Relaxed structures from a DFT study of SiMe3Cl adsorbed on fluorinated β-Ga2O3(010), with 2.9 terminal F and 8.7 bridging F per nm²

They can include metastable forms and reference structures, such as a clean host or a free molecule. Learned potentials proposed many of the starting structures, and made any amorphous part.

A slab (C3ClF32Ga48H9O56Si), relaxed in r2SCAN+rVV10 with the first 48 atoms held:
150
Lattice="11.595 0 0 -2.9132 11.8541 0 0 0 31" pbc="T T F"
F 0.421 1.846 5.002
F 6.207 1.847 5.006
F 2.45 10.017 5.001
F 8.243 10.016 5
F 1.438 5.93 5.186
F 7.235 5.929 5.186
F 4.337 5.929 5.371
F 10.134 5.93 5.371
Ga 0.072 5.023 6.224
Ga 5.868 5.022 6.224
Ga 2.802 6.839 6.224
Ga 8.6 6.838 6.224
F 1.545 0.019 6.572
F 7.342 0.02 6.572
Ga 1.179 1.976 6.566
Ga 6.975 1.976 6.567
O 1.456 3.825 6.609
F 4.438 3.794 6.647
O 7.253 3.825 6.608
F 10.237 3.793 6.646
O 1.418 8.035 6.608
O 7.216 8.034 6.609
F -1.565 8.067 6.646
F 4.232 8.066 6.645
Ga 1.692 9.885 6.566
Ga 7.489 9.884 6.566
F 1.327 11.842 6.574
F 7.125 11.844 6.573
O 0.003 5.939 7.832
O 2.871 5.923 7.832
O 5.801 5.938 7.832
O 8.669 5.922 7.832
O 2.711 2.022 7.922
O 8.508 2.022 7.923
Ga 2.882 4.02 7.894
Ga 8.68 4.019 7.893
Ga -0.009 7.841 7.893
Ga 5.79 7.84 7.894
O 0.161 9.838 7.921
O 5.959 9.839 7.92
Ga 4.268 1.071 8.055
Ga 10.066 1.071 8.054
O 0.104 1.823 8.086
O 5.9 1.823 8.087
O 2.77 10.037 8.085
O 8.567 10.038 8.085
Ga -1.396 10.79 8.053
Ga 4.402 10.79 8.053
Ga 5.764 4.845 9.316
Ga -0.033 4.85 9.322
Ga 2.906 7.017 9.315
Ga 8.71 7.009 9.324
O 4.159 3.966 9.372
O 9.957 3.97 9.371
O -1.283 7.894 9.376
O 4.513 7.895 9.373
O 1.541 3.848 9.471
O 7.333 3.842 9.471
O 1.338 8.024 9.47
O 7.133 8.007 9.468
O 4.267 0.077 9.613
O 10.065 0.058 9.586
Ga 1.345 1.858 9.563
Ga 7.131 1.853 9.566
Ga 1.529 10.018 9.568
Ga 7.329 10 9.557
O -1.393 11.803 9.582
O 4.411 11.798 9.585
Ga 2.988 4.076 10.887
Ga 8.785 4.068 10.887
O 0.067 5.88 10.856
O 5.861 5.864 10.858
O 2.816 5.992 10.853
O 8.601 5.981 10.862
Ga -0.107 7.798 10.895
Ga 5.689 7.776 10.885
O 2.794 2.081 10.999
O 8.592 2.08 10.98
O 0.083 9.792 10.987
O 5.883 9.768 10.981
Ga 10.166 1.081 11.125
O 0.174 1.965 11.079
O 5.969 1.95 11.094
O 2.69 9.932 11.094
O 8.503 9.887 11.072
Ga -1.493 10.78 11.118
Ga 4.314 10.777 11.126
Ga 4.362 1.067 11.194
O 4.22 4.108 12.37
O 10.023 4.117 12.358
Ga 5.86 4.838 12.38
Ga 0.056 4.873 12.389
Ga 2.809 7.029 12.369
Ga 8.612 6.977 12.402
O -1.356 7.734 12.368
O 4.455 7.748 12.364
O 1.611 3.923 12.517
O 7.421 3.901 12.529
O 7.06 7.936 12.529
O 1.248 7.962 12.508
Ga 7.226 9.938 12.546
O 1.454 0.008 12.609
O 7.293 0.001 12.615
Ga 1.458 1.912 12.563
Ga 7.253 1.899 12.561
Ga 1.43 9.982 12.593
O 7.222 11.839 12.61
O 4.332 0.036 12.741
F -0.098 2.135 13.8
F 5.716 2.129 13.824
O 8.689 2.102 13.842
F 2.756 5.955 13.848
O -0.008 9.735 13.839
F 2.997 9.678 13.781
F 8.771 9.697 13.805
O 2.849 2.143 13.877
Ga 8.96 3.948 13.883
Ga 3.106 3.988 13.864
F 0.093 5.945 13.877
F 5.885 5.927 13.859
F 8.578 5.899 13.896
Ga -0.27 7.894 13.877
Ga 5.54 7.889 13.875
O 5.818 9.735 13.851
Ga 10.078 0.901 14.217
Ga -1.406 10.926 14.201
Ga 4.448 10.928 14.219
Ga 4.25 0.985 14.389
F 3.049 11.78 15.111
F 8.658 11.842 15.074
F -0.138 11.813 15.262
F 5.844 11.851 15.272
F 9.858 4.078 15.386
F 3.832 4.287 15.433
H 6.246 4.334 15.545
F 4.895 7.721 15.491
F -1.012 7.751 15.455
H 7.297 2.874 15.631
C 6.853 3.701 16.19
H 7.66 4.294 16.632
Cl 4.32 1.674 16.734
Si 5.829 3.002 17.555
H 4.24 4.846 17.785
H 7.288 1.079 18.026
C 4.838 4.257 18.479
C 6.813 1.856 18.628
H 5.517 4.931 19.009
H 7.602 2.416 19.138
H 4.179 3.792 19.213
H 6.194 1.374 19.385

A slab (C3ClF32Ga48H9O56Si), relaxed in r2SCAN+rVV10 with the first 48 atoms held:
150
Lattice="11.595 0 0 -2.9132 11.8541 0 0 0 31" pbc="T T F"
F 0.421 1.846 5.002
F 6.207 1.847 5.006
F 2.45 10.017 5.001
F 8.243 10.016 5
F 1.438 5.93 5.186
F 7.235 5.929 5.186
F 4.337 5.929 5.371
F 10.134 5.93 5.371
Ga 0.072 5.023 6.224
Ga 5.868 5.022 6.224
Ga 2.802 6.839 6.224
Ga 8.6 6.838 6.224
F 1.545 0.019 6.572
F 7.342 0.02 6.572
Ga 1.179 1.976 6.566
Ga 6.975 1.976 6.567
O 1.456 3.825 6.609
F 4.438 3.794 6.647
O 7.253 3.825 6.608
F 10.237 3.793 6.646
O 1.418 8.035 6.608
O 7.216 8.034 6.609
F -1.565 8.067 6.646
F 4.232 8.066 6.645
Ga 1.692 9.885 6.566
Ga 7.489 9.884 6.566
F 1.327 11.842 6.574
F 7.125 11.844 6.573
O 0.003 5.939 7.832
O 2.871 5.923 7.832
O 5.801 5.938 7.832
O 8.669 5.922 7.832
O 2.711 2.022 7.922
O 8.508 2.022 7.923
Ga 2.882 4.02 7.894
Ga 8.68 4.019 7.893
Ga -0.009 7.841 7.893
Ga 5.79 7.84 7.894
O 0.161 9.838 7.921
O 5.959 9.839 7.92
Ga 4.268 1.071 8.055
Ga 10.066 1.071 8.054
O 0.104 1.823 8.086
O 5.9 1.823 8.087
O 2.77 10.037 8.085
O 8.567 10.038 8.085
Ga -1.396 10.79 8.053
Ga 4.402 10.79 8.053
Ga -0.032 4.844 9.315
Ga 5.759 4.851 9.325
Ga 2.907 7.011 9.322
Ga 8.705 7.016 9.316
O 4.156 3.967 9.376
O 9.957 3.966 9.373
O -1.285 7.895 9.371
O 4.512 7.891 9.371
O 1.535 3.838 9.471
O 7.336 3.854 9.468
O 1.333 8.013 9.47
O 7.136 8.019 9.471
O 4.266 0.057 9.583
O 10.057 0.062 9.586
Ga 1.345 1.842 9.568
Ga 7.14 1.861 9.557
Ga 1.53 10.002 9.563
Ga 7.338 10.008 9.566
O -1.394 11.782 9.611
O 4.403 11.803 9.585
Ga 2.98 4.063 10.895
Ga 8.78 4.085 10.885
O 0.058 5.869 10.853
O 5.868 5.88 10.862
O 2.807 5.981 10.856
O 8.608 5.997 10.858
Ga -0.115 7.785 10.886
Ga 5.684 7.793 10.887
O 2.791 2.069 10.987
O 8.586 2.093 10.982
O 0.08 9.78 10.999
O 5.877 9.78 10.98
Ga 4.368 1.081 11.119
Ga 10.155 1.084 11.126
O 0.184 1.928 11.094
O 5.966 1.974 11.072
O 2.7 9.895 11.079
O 8.5 9.91 11.094
Ga 4.303 10.78 11.125
Ga -1.488 10.794 11.194
O 4.23 4.127 12.368
O 10.014 4.113 12.364
Ga 0.065 4.832 12.369
Ga 5.857 4.884 12.402
Ga 2.818 6.988 12.39
Ga 8.609 7.022 12.38
O 4.445 7.744 12.358
O -1.346 7.753 12.37
Ga 7.243 1.923 12.547
O 1.626 3.899 12.508
O 7.409 3.925 12.53
O 1.263 7.938 12.518
O 7.048 7.96 12.529
O 7.247 0.022 12.61
O 10.089 0.006 12.615
Ga 1.444 1.878 12.593
Ga 1.416 9.949 12.563
Ga 7.216 9.961 12.561
O 1.42 11.852 12.609
O -1.458 11.824 12.74
O 2.882 2.126 13.839
F -0.123 2.183 13.78
F 5.697 2.164 13.806
F 0.118 5.905 13.848
F 2.972 9.725 13.801
F 8.753 9.731 13.825
O 5.78 9.759 13.843
O 8.651 2.126 13.851
Ga 3.144 3.966 13.877
Ga 8.929 3.972 13.875
F 2.781 5.915 13.878
F 8.584 5.934 13.859
F 5.891 5.962 13.897
Ga -0.232 7.872 13.864
Ga 5.509 7.912 13.884
O 0.025 9.717 13.877
Ga 4.28 0.935 14.202
Ga 10.021 0.933 14.219
Ga 4.391 10.96 14.217
Ga -1.376 10.876 14.389
F 5.81 0.018 15.075
F 11.421 0.081 15.11
F 3.011 0.048 15.262
F 8.625 0.01 15.272
F -0.959 7.574 15.432
F 4.61 7.782 15.385
F 3.886 4.11 15.455
F 9.575 4.14 15.491
H 8.218 7.536 15.538
H 7.164 8.993 15.639
C 7.612 8.164 16.19
H 6.809 7.567 16.631
Cl -1.448 10.187 16.736
Si 8.642 8.854 17.556
H -1.365 7.006 17.771
H 7.186 10.776 18.045
C 9.634 7.593 18.469
C 7.662 9.993 18.639
H 8.955 6.918 18.998
H 6.874 9.43 19.147
H -1.299 8.053 19.205
H 8.283 10.468 19.399

A slab (C3ClF32Ga48H9O56Si), relaxed in r2SCAN+rVV10 with the first 48 atoms held:
150
Lattice="11.595 0 0 -2.9132 11.8541 0 0 0 31" pbc="T T F"
F 0.421 1.846 5.002
F 6.207 1.847 5.006
F 2.45 10.017 5.001
F 8.243 10.016 5
F 1.438 5.93 5.186
F 7.235 5.929 5.186
F 4.337 5.929 5.371
F 10.134 5.93 5.371
Ga 0.072 5.023 6.224
Ga 5.868 5.022 6.224
Ga 2.802 6.839 6.224
Ga 8.6 6.838 6.224
F 1.545 0.019 6.572
F 7.342 0.02 6.572
Ga 1.179 1.976 6.566
Ga 6.975 1.976 6.567
O 1.456 3.825 6.609
F 4.438 3.794 6.647
O 7.253 3.825 6.608
F 10.237 3.793 6.646
O 1.418 8.035 6.608
O 7.216 8.034 6.609
F -1.565 8.067 6.646
F 4.232 8.066 6.645
Ga 1.692 9.885 6.566
Ga 7.489 9.884 6.566
F 1.327 11.842 6.574
F 7.125 11.844 6.573
O 0.003 5.939 7.832
O 2.871 5.923 7.832
O 5.801 5.938 7.832
O 8.669 5.922 7.832
O 2.711 2.022 7.922
O 8.508 2.022 7.923
Ga 2.882 4.02 7.894
Ga 8.68 4.019 7.893
Ga -0.009 7.841 7.893
Ga 5.79 7.84 7.894
O 0.161 9.838 7.921
O 5.959 9.839 7.92
Ga 4.268 1.071 8.055
Ga 10.066 1.071 8.054
O 0.104 1.823 8.086
O 5.9 1.823 8.087
O 2.77 10.037 8.085
O 8.567 10.038 8.085
Ga -1.396 10.79 8.053
Ga 4.402 10.79 8.053
Ga -0.034 4.844 9.315
Ga 5.765 4.849 9.322
Ga 2.913 7.009 9.324
Ga 8.703 7.016 9.314
O 4.159 3.97 9.373
O 9.956 3.966 9.374
O -1.285 7.894 9.372
O 4.515 7.894 9.376
O 1.536 3.841 9.471
O 7.339 3.848 9.472
O 1.337 8.006 9.467
O 7.136 8.023 9.47
O 4.268 0.057 9.586
O 10.065 0.079 9.613
Ga 1.333 1.853 9.566
Ga 7.143 1.86 9.563
Ga 1.532 10 9.556
Ga 7.326 10.019 9.567
O -1.386 11.799 9.584
O 4.405 11.804 9.581
Ga 2.986 4.067 10.89
Ga 8.786 4.077 10.892
O 0.061 5.861 10.858
O 5.861 5.88 10.857
O 2.804 5.979 10.861
O 8.612 5.993 10.852
Ga -0.107 7.775 10.884
Ga 5.691 7.799 10.895
O 2.796 2.08 10.983
O 8.592 2.083 10.999
O 0.088 9.768 10.978
O 5.88 9.794 10.986
Ga 4.371 1.08 11.124
O 0.172 1.951 11.095
O 5.972 1.966 11.08
O 2.706 9.889 11.071
O 8.487 9.931 11.092
Ga -1.483 10.774 11.123
Ga 4.304 10.782 11.119
Ga 10.16 1.068 11.195
O 4.222 4.116 12.367
O 10.009 4.111 12.387
Ga 0.057 4.834 12.379
Ga 5.849 4.875 12.39
Ga 2.815 6.978 12.4
Ga 8.607 7.036 12.363
O 4.44 7.736 12.367
O -1.341 7.753 12.359
O 1.62 3.9 12.527
O 7.403 3.925 12.52
O 1.264 7.936 12.524
O 7.041 7.963 12.505
Ga 1.43 9.94 12.546
O 7.252 0.01 12.61
Ga 1.46 1.894 12.561
Ga 7.255 1.913 12.563
Ga 7.226 9.982 12.592
O 1.425 11.842 12.611
O -1.415 11.851 12.612
O 10.132 0.035 12.741
F -0.076 2.121 13.822
F 5.693 2.144 13.803
F 8.553 5.97 13.841
O 0.022 9.729 13.845
F 2.973 9.7 13.805
O 5.789 9.737 13.84
F 8.793 9.671 13.775
O 2.877 2.103 13.86
O 8.647 2.142 13.872
Ga 3.153 3.949 13.888
Ga 8.882 3.995 13.878
F 0.085 5.929 13.85
F 2.78 5.903 13.895
F 5.883 5.945 13.881
Ga -0.255 7.884 13.87
Ga 5.525 7.897 13.877
Ga 4.279 0.907 14.216
Ga -1.347 10.919 14.213
Ga 4.392 10.929 14.204
Ga 10.043 0.984 14.389
F -2.732 11.766 15.113
F 2.867 11.849 15.072
H 0.98 3.521 15.262
F 0.065 11.833 15.265
F 5.662 11.816 15.268
F 3.984 4.076 15.429
F 9.484 4.299 15.492
F -0.883 7.714 15.493
F 4.779 7.755 15.453
H 0.15 4.867 16.062
C 0.854 4.051 16.209
H 1.822 4.445 16.532
Cl 10.171 1.708 16.702
H 1.876 1.06 17.034
Si 0.255 2.853 17.48
C 1.514 1.577 17.923
H 2.37 2.066 18.397
H 1.115 0.835 18.616
H 10.245 4.335 18.592
C -0.543 3.682 18.928
H 0.2 4.297 19.443
H 10.65 2.963 19.642

A slab (C3ClF32Ga48H9O56Si), relaxed in r2SCAN+rVV10 with the first 48 atoms held:
150
Lattice="11.595 0 0 -2.9132 11.8541 0 0 0 31" pbc="T T F"
F 0.421 1.846 5.002
F 6.207 1.847 5.006
F 2.45 10.017 5.001
F 8.243 10.016 5
F 1.438 5.93 5.186
F 7.235 5.929 5.186
F 4.337 5.929 5.371
F 10.134 5.93 5.371
Ga 0.072 5.023 6.224
Ga 5.868 5.022 6.224
Ga 2.802 6.839 6.224
Ga 8.6 6.838 6.224
F 1.545 0.019 6.572
F 7.342 0.02 6.572
Ga 1.179 1.976 6.566
Ga 6.975 1.976 6.567
O 1.456 3.825 6.609
F 4.438 3.794 6.647
O 7.253 3.825 6.608
F 10.237 3.793 6.646
O 1.418 8.035 6.608
O 7.216 8.034 6.609
F -1.565 8.067 6.646
F 4.232 8.066 6.645
Ga 1.692 9.885 6.566
Ga 7.489 9.884 6.566
F 1.327 11.842 6.574
F 7.125 11.844 6.573
O 0.003 5.939 7.832
O 2.871 5.923 7.832
O 5.801 5.938 7.832
O 8.669 5.922 7.832
O 2.711 2.022 7.922
O 8.508 2.022 7.923
Ga 2.882 4.02 7.894
Ga 8.68 4.019 7.893
Ga -0.009 7.841 7.893
Ga 5.79 7.84 7.894
O 0.161 9.838 7.921
O 5.959 9.839 7.92
Ga 4.268 1.071 8.055
Ga 10.066 1.071 8.054
O 0.104 1.823 8.086
O 5.9 1.823 8.087
O 2.77 10.037 8.085
O 8.567 10.038 8.085
Ga -1.396 10.79 8.053
Ga 4.402 10.79 8.053
Ga -0.034 4.85 9.321
Ga 5.764 4.845 9.318
Ga 2.906 7.018 9.313
Ga 8.711 7.009 9.323
O 4.159 3.967 9.374
O 9.957 3.969 9.373
O -1.283 7.896 9.376
O 4.514 7.893 9.372
O 1.54 3.849 9.471
O 7.334 3.842 9.471
O 1.338 8.024 9.47
O 7.135 8.006 9.467
O 4.266 0.078 9.612
O 10.065 0.058 9.586
Ga 1.344 1.86 9.562
Ga 7.131 1.853 9.568
Ga 1.528 10.019 9.566
Ga 7.329 10 9.557
O -1.393 11.804 9.582
O 4.411 11.798 9.585
Ga 2.99 4.079 10.889
Ga 8.783 4.067 10.89
O 0.063 5.882 10.855
O 5.863 5.861 10.863
O 2.811 5.994 10.851
O 8.607 5.98 10.861
Ga -0.108 7.801 10.895
Ga 5.692 7.773 10.884
O 2.793 2.084 10.998
O 8.59 2.081 10.983
O 0.082 9.794 10.987
O 5.883 9.767 10.978
Ga 10.162 1.081 11.126
O 5.968 1.949 11.095
O 0.171 1.965 11.078
O 2.689 9.931 11.089
O 8.503 9.886 11.073
Ga -1.495 10.781 11.118
Ga 4.313 10.775 11.123
Ga 4.361 1.069 11.194
O 4.217 4.118 12.382
O 10.023 4.113 12.367
Ga 5.858 4.848 12.395
Ga 0.053 4.877 12.386
Ga 2.808 7.037 12.364
Ga 8.615 6.982 12.398
O -1.354 7.741 12.371
O 4.459 7.74 12.358
O 1.605 3.923 12.518
O 7.418 3.905 12.533
O 7.059 7.932 12.525
O 1.242 7.962 12.506
Ga 7.223 9.935 12.545
O 1.45 0.01 12.609
Ga 1.453 1.913 12.557
Ga 7.245 1.895 12.57
Ga 1.43 9.984 12.59
O 4.379 11.848 12.614
O 7.221 11.837 12.61
O 4.326 0.037 12.739
F -0.111 2.136 13.802
F 5.725 2.129 13.82
O 8.677 2.101 13.845
F 2.745 5.966 13.838
O -0.004 9.743 13.844
F 2.999 9.658 13.76
O 5.821 9.725 13.848
F 8.771 9.696 13.81
O 2.848 2.142 13.867
Ga 8.948 3.946 13.882
Ga 3.092 3.995 13.865
F 0.08 5.937 13.883
F 5.888 5.924 13.883
F 8.588 5.908 13.888
Ga -0.263 7.899 13.878
Ga 5.533 7.88 13.877
Ga 10.057 0.898 14.216
Ga -1.409 10.924 14.199
Ga 4.446 10.913 14.216
Ga 4.242 0.983 14.388
F 3.028 11.742 15.089
F 8.652 11.845 15.077
F -0.168 11.829 15.286
F 5.84 11.834 15.265
F 9.686 4.079 15.463
F 3.687 4.303 15.485
F 4.821 7.746 15.468
F -0.967 7.758 15.473
H 1.241 1.995 15.959
H 1.415 3.726 16.337
Cl 4.617 1.778 16.619
C 1.379 2.721 16.757
H 0.501 2.668 17.409
Si 2.863 2.348 17.793
H 3.77 4.606 18.032
H -0.58 11.833 18.2
C 3.511 3.805 18.726
C 2.605 0.831 18.826
H 4.391 3.553 19.319
H 3.5 0.567 19.391
H 2.738 4.175 19.405
H 1.791 1 19.536

A slab (C3ClF32Ga48H9O56Si), relaxed in r2SCAN+rVV10 with the first 48 atoms held:
150
Lattice="11.595 0 0 -2.9132 11.8541 0 0 0 31" pbc="T T F"
F 0.421 1.846 5.002
F 6.207 1.847 5.006
F 2.45 10.017 5.001
F 8.243 10.016 5
F 1.438 5.93 5.186
F 7.235 5.929 5.186
F 4.337 5.929 5.371
F 10.134 5.93 5.371
Ga 0.072 5.023 6.224
Ga 5.868 5.022 6.224
Ga 2.802 6.839 6.224
Ga 8.6 6.838 6.224
F 1.545 0.019 6.572
F 7.342 0.02 6.572
Ga 1.179 1.976 6.566
Ga 6.975 1.976 6.567
O 1.456 3.825 6.609
F 4.438 3.794 6.647
O 7.253 3.825 6.608
F 10.237 3.793 6.646
O 1.418 8.035 6.608
O 7.216 8.034 6.609
F -1.565 8.067 6.646
F 4.232 8.066 6.645
Ga 1.692 9.885 6.566
Ga 7.489 9.884 6.566
F 1.327 11.842 6.574
F 7.125 11.844 6.573
O 0.003 5.939 7.832
O 2.871 5.923 7.832
O 5.801 5.938 7.832
O 8.669 5.922 7.832
O 2.711 2.022 7.922
O 8.508 2.022 7.923
Ga 2.882 4.02 7.894
Ga 8.68 4.019 7.893
Ga -0.009 7.841 7.893
Ga 5.79 7.84 7.894
O 0.161 9.838 7.921
O 5.959 9.839 7.92
Ga 4.268 1.071 8.055
Ga 10.066 1.071 8.054
O 0.104 1.823 8.086
O 5.9 1.823 8.087
O 2.77 10.037 8.085
O 8.567 10.038 8.085
Ga -1.396 10.79 8.053
Ga 4.402 10.79 8.053
Ga 5.764 4.848 9.32
Ga -0.035 4.854 9.329
Ga 2.907 7.011 9.321
Ga 8.704 7.008 9.326
O 4.158 3.969 9.372
O 9.955 3.974 9.374
O -1.285 7.886 9.377
O 4.511 7.893 9.371
O 1.538 3.85 9.47
O 7.336 3.848 9.471
O 1.335 8.012 9.471
O 7.132 8.013 9.471
O 4.265 0.061 9.589
O 10.063 0.061 9.589
Ga 1.342 1.857 9.559
Ga 7.14 1.858 9.562
Ga 1.533 10.002 9.562
Ga 7.331 10.004 9.562
O -1.39 11.798 9.588
O 4.408 11.799 9.588
Ga 2.983 4.076 10.887
Ga 8.786 4.077 10.896
O 0.068 5.868 10.876
O 5.858 5.874 10.86
O 2.811 5.989 10.863
O 8.599 5.992 10.871
Ga -0.115 7.779 10.895
Ga 5.682 7.786 10.887
O 2.792 2.084 10.983
O 8.59 2.083 10.987
O 0.083 9.772 10.984
O 5.883 9.776 10.986
Ga 4.367 1.084 11.13
Ga 10.164 1.083 11.131
O 0.174 1.961 11.076
O 5.971 1.963 11.08
O 2.706 9.904 11.08
O 8.502 9.898 11.08
Ga -1.487 10.776 11.129
Ga 4.312 10.783 11.133
O 4.224 4.106 12.359
O 10.01 4.119 12.367
Ga 0.05 4.855 12.418
Ga 5.858 4.851 12.384
Ga 2.813 6.997 12.397
Ga 8.612 6.987 12.414
O -1.352 7.741 12.376
O 4.441 7.76 12.361
O 1.616 3.91 12.536
O 7.416 3.91 12.527
O 7.059 7.95 12.541
O 1.265 7.959 12.531
O 1.466 0.007 12.621
O 7.263 0.02 12.624
Ga 1.453 1.91 12.556
Ga 7.253 1.922 12.564
Ga 1.429 9.948 12.559
Ga 7.229 9.948 12.561
O 1.416 11.848 12.621
O 7.212 11.849 12.624
F -0.091 2.119 13.79
O 2.876 2.107 13.847
F 5.685 2.139 13.798
F 2.99 9.73 13.814
F 8.784 9.72 13.811
O 0.003 9.753 13.848
O 5.799 9.758 13.848
O 8.68 2.114 13.863
Ga 3.147 3.953 13.876
Ga 8.955 3.956 13.921
F 2.807 5.916 13.881
F 8.576 5.905 13.907
F 0.133 5.97 13.872
F 5.869 5.952 13.857
Ga -0.266 7.906 13.886
Ga 5.523 7.914 13.871
Ga 4.26 0.91 14.227
Ga 10.068 0.914 14.23
Ga -1.382 10.949 14.23
Ga 4.418 10.961 14.232
F -0.001 0 15.087
F 5.797 0.014 15.088
F 2.898 0.003 15.269
F 8.697 0.007 15.271
F 10.087 4.102 15.259
H 6.854 4.427 15.27
F 3.935 4.088 15.431
F 4.785 7.754 15.448
F -1.023 7.766 15.454
C 7.104 3.951 16.226
H 6.459 3.079 16.337
H 8.146 3.625 16.268
H 7.26 7.278 16.276
H 8.81 6.584 16.786
H 4.583 5.963 17.141
C 7.785 6.785 17.102
Si 6.879 5.235 17.578
H 7.815 7.491 17.933
C 5.104 5.536 17.999
H 4.601 4.609 18.279
H 5.027 6.234 18.835
Cl 7.815 4.429 19.251

A slab (C3ClF32Ga48H9O56Si), relaxed in r2SCAN+rVV10 with the first 48 atoms held:
150
Lattice="11.595 0 0 -2.9132 11.8541 0 0 0 31" pbc="T T F"
F 0.421 1.846 5.002
F 6.207 1.847 5.006
F 2.45 10.017 5.001
F 8.243 10.016 5
F 1.438 5.93 5.186
F 7.235 5.929 5.186
F 4.337 5.929 5.371
F 10.134 5.93 5.371
Ga 0.072 5.023 6.224
Ga 5.868 5.022 6.224
Ga 2.802 6.839 6.224
Ga 8.6 6.838 6.224
F 1.545 0.019 6.572
F 7.342 0.02 6.572
Ga 1.179 1.976 6.566
Ga 6.975 1.976 6.567
O 1.456 3.825 6.609
F 4.438 3.794 6.647
O 7.253 3.825 6.608
F 10.237 3.793 6.646
O 1.418 8.035 6.608
O 7.216 8.034 6.609
F -1.565 8.067 6.646
F 4.232 8.066 6.645
Ga 1.692 9.885 6.566
Ga 7.489 9.884 6.566
F 1.327 11.842 6.574
F 7.125 11.844 6.573
O 0.003 5.939 7.832
O 2.871 5.923 7.832
O 5.801 5.938 7.832
O 8.669 5.922 7.832
O 2.711 2.022 7.922
O 8.508 2.022 7.923
Ga 2.882 4.02 7.894
Ga 8.68 4.019 7.893
Ga -0.009 7.841 7.893
Ga 5.79 7.84 7.894
O 0.161 9.838 7.921
O 5.959 9.839 7.92
Ga 4.268 1.071 8.055
Ga 10.066 1.071 8.054
O 0.104 1.823 8.086
O 5.9 1.823 8.087
O 2.77 10.037 8.085
O 8.567 10.038 8.085
Ga -1.396 10.79 8.053
Ga 4.402 10.79 8.053
Ga -0.032 4.85 9.322
Ga 5.762 4.847 9.323
Ga 2.906 7.018 9.309
Ga 8.711 7.008 9.323
O 4.156 3.969 9.385
O 9.956 3.97 9.373
O -1.284 7.895 9.374
O 4.516 7.891 9.372
O 1.541 3.85 9.475
O 7.333 3.844 9.471
O 1.337 8.021 9.466
O 7.134 8.005 9.468
O 4.267 0.076 9.608
O 10.063 0.06 9.587
Ga 1.343 1.864 9.563
Ga 7.13 1.856 9.567
Ga 1.527 10.017 9.563
Ga 7.329 10.002 9.557
O -1.393 11.806 9.581
O 4.409 11.801 9.584
O 2.813 5.995 10.846
Ga 2.99 4.082 10.91
Ga 8.781 4.069 10.888
O 0.06 5.88 10.857
O 5.854 5.854 10.875
O 8.6 5.98 10.86
Ga -0.11 7.799 10.893
Ga 5.697 7.772 10.884
O 2.793 2.089 10.997
O 8.587 2.084 10.984
O 0.08 9.796 10.979
O 5.887 9.769 10.976
Ga 10.162 1.082 11.127
O 0.171 1.964 11.081
O 5.963 1.96 11.095
O 2.695 9.916 11.081
O 8.504 9.888 11.07
Ga -1.495 10.784 11.119
Ga 4.313 10.77 11.117
Ga 4.358 1.073 11.182
Ga 2.81 7.061 12.34
O 4.187 4.13 12.438
O 10.014 4.119 12.369
Ga 5.838 4.84 12.408
Ga 0.047 4.88 12.393
Ga 8.612 6.98 12.398
O -1.36 7.742 12.364
O 4.465 7.756 12.352
O 1.593 3.921 12.533
O 7.405 3.903 12.543
O 7.059 7.934 12.526
O 1.235 7.968 12.49
Ga 7.23 9.937 12.546
O 1.454 0.008 12.613
Ga 1.454 1.91 12.562
Ga 7.245 1.897 12.565
Ga 1.425 9.974 12.576
O 4.376 11.85 12.606
O 7.221 11.839 12.611
O 4.337 0.022 12.71
F -0.106 2.138 13.81
O 2.868 2.127 13.846
F 5.721 2.12 13.833
O 8.681 2.098 13.842
F 2.749 6.008 13.809
O -0.003 9.742 13.841
F 3 9.658 13.756
O 5.825 9.731 13.848
F 8.777 9.703 13.803
Ga 3.032 3.996 13.924
Ga 8.938 3.95 13.882
F 5.882 5.923 13.896
F 8.576 5.91 13.889
F 0.076 5.951 13.883
Ga -0.277 7.902 13.877
Ga 5.535 7.884 13.875
Ga 10.07 0.899 14.218
Ga -1.399 10.933 14.211
Ga 4.444 10.91 14.201
Ga 4.244 0.956 14.351
F 3.019 11.746 15.074
F 8.661 11.843 15.077
F -0.113 11.824 15.27
F 5.826 11.845 15.266
F 9.681 4.087 15.46
F -1.022 7.772 15.454
F 4.846 7.753 15.475
H 7.38 2.561 15.918
Cl 3.329 4.381 16.002
F 4.507 1.593 16.22
H 6.334 3.97 16.246
C 6.824 3.099 16.688
H 7.133 0.02 17.368
H 7.551 3.459 17.42
Si 5.599 1.962 17.465
C 6.318 0.347 18.011
H 2.646 11.416 18.033
H 4.186 3.694 18.539
C 4.544 2.698 18.791
H 6.711 0.452 19.026
H 3.678 2.063 18.993
H 5.126 2.766 19.714
